Relaxed surfaces of PrPS (Pnma)

Miller indices refer to the conventional cell with roughly a = 5.6 Å, b = 5.6 Å, c = 17.3 Å. A slab's termination, or an adsorbate's site, needn't be the most stable one. Unless it was free, the lattice is the bulk crystal's, which may come from another functional.

A (132) slab (48 P, 48 Pr and 48 S atoms), relaxed in r2SCAN with the first 60 atoms held:
144
Lattice="17.805 0 0 7.0936 17.6765 0 0 0 26.4742" pbc="T T F"
P 9.761 7.854 11.232
S 16.571 2.299 11.291
S 7.685 2.421 11.261
S 19.979 11.146 11.336
S 11.059 11.27 11.316
P 18.049 7.99 11.411
P 15.823 7.931 11.611
S 5.008 4.651 11.706
S 13.893 4.775 11.686
S 17.301 13.623 11.731
P 6.306 8.068 11.79
S 8.382 13.501 11.761
P 19.533 16.964 12.076
Pr 5.015 1.708 12.302
Pr 13.916 1.897 12.264
Pr 17.278 10.748 12.323
P 10.015 16.908 12.293
Pr 11.238 5.525 12.425
Pr 2.338 5.714 12.386
Pr 8.374 10.558 12.362
Pr 23.501 14.565 12.446
Pr 14.601 14.375 12.484
P 7.79 17.041 12.455
P 16.077 16.985 12.672
S 11.216 2.65 13.017
S 2.33 2.772 12.987
P 4.405 8.205 12.958
S 5.704 11.621 13.042
P 12.693 8.341 13.137
S 14.623 11.497 13.062
P 10.468 8.282 13.337
S 17.457 5.002 13.432
S 8.538 5.126 13.412
P 18.755 8.419 13.516
S 20.831 13.852 13.488
S 11.945 13.974 13.457
P 14.177 17.315 13.802
Pr 17.465 2.059 14.028
Pr 8.56 2.248 13.99
Pr 11.923 11.099 14.049
P 22.465 17.259 14.02
Pr 14.787 6.065 14.112
Pr 20.823 10.909 14.089
Pr 5.882 5.876 14.151
Pr 9.245 14.726 14.21
Pr 18.145 14.916 14.172
P 20.239 17.392 14.181
P 10.722 17.336 14.399
S 5.86 3.001 14.743
S 14.779 3.123 14.713
P 16.855 8.556 14.684
S 9.267 11.848 14.788
S 18.153 11.972 14.769
P 7.337 8.693 14.863
S 3.182 5.477 15.138
P 5.112 8.633 15.063
S 12.101 5.353 15.158
P 13.4 8.77 15.242
S 15.475 14.203 15.214
S 6.589 14.325 15.183
P 20.407 7.308 7.895
S 15.565 4.007 8.147
P 11.555 7.761 8.116
S 6.718 4.026 8.151
S 19.007 12.6 8.236
S 10.16 12.869 8.171
P 18.716 15.847 8.666
P 12.52 16.293 8.785
Pr 6.641 1.29 8.905
Pr 15.437 1.41 8.931
P 20.535 16.71 8.898
Pr 4.197 4.777 9.022
Pr 18.922 9.947 9.039
Pr 10.115 10.231 8.955
Pr 13.08 5.193 9.051
Pr 16.475 13.555 9.143
Pr 7.667 13.709 9.128
P 8.902 16.411 9.167
P 3.683 8.144 9.398
S 4.107 1.977 9.528
S 12.92 2.168 9.524
S 7.513 10.766 9.523
P 15.126 7.553 9.606
S 16.365 10.791 9.56
P 5.712 7.522 9.75
S 10.374 4.309 9.905
S 19.318 4.437 9.915
S 22.721 13.302 9.879
S 13.816 13.055 9.974
P 11.753 7.753 10.228
P 7.099 16.588 10.357
Pr 11.158 14.235 10.482
P 15.426 16.622 10.548
Pr 1.546 1.474 10.558
Pr 7.771 5.215 10.556
Pr 16.616 5.194 10.556
Pr 4.949 10.557 10.629
Pr 20.043 13.968 10.613
Pr 10.418 1.477 10.691
Pr 13.798 10.093 10.699
P 13.205 16.688 10.769
P 21.412 16.665 10.963
P 8.842 17.635 15.511
P 17.049 17.612 15.706
Pr 18.212 6.067 15.845
Pr 9.363 6.53 15.776
Pr 12.743 15.147 15.784
P 7.735 0.002 15.927
Pr 3.118 2.655 15.862
Pr 6.545 11.43 15.918
Pr 15.389 11.409 15.919
Pr 21.615 15.149 15.916
Pr 12.003 2.388 15.993
P 16.062 0.035 16.118
P 11.407 8.87 16.246
S 9.344 3.568 16.5
S 18.245 3.321 16.595
S 21.647 12.187 16.56
S 12.786 12.314 16.569
P 17.449 9.102 16.725
S 6.796 5.833 16.915
P 8.035 9.07 16.868
S 19.054 14.646 16.947
S 15.648 5.857 16.951
S 10.241 14.455 16.95
P 19.478 8.479 17.077
P 14.259 0.213 17.307
Pr 15.494 2.915 17.346
Pr 6.685 3.069 17.331
Pr 4.238 6.676 17.435
Pr 10.081 11.43 17.423
Pr 13.045 6.393 17.519
Pr 18.964 11.846 17.452
Pr 7.723 15.214 17.543
Pr 16.519 15.333 17.569
P 9.72 17.59 17.576
P 10.641 0.33 17.689
P 4.445 0.776 17.808
S 4.153 4.024 18.239
S 13.001 3.754 18.303
S 7.596 12.616 18.328
S 16.443 12.597 18.323
P 11.606 8.862 18.359
P 20.558 9.316 18.579
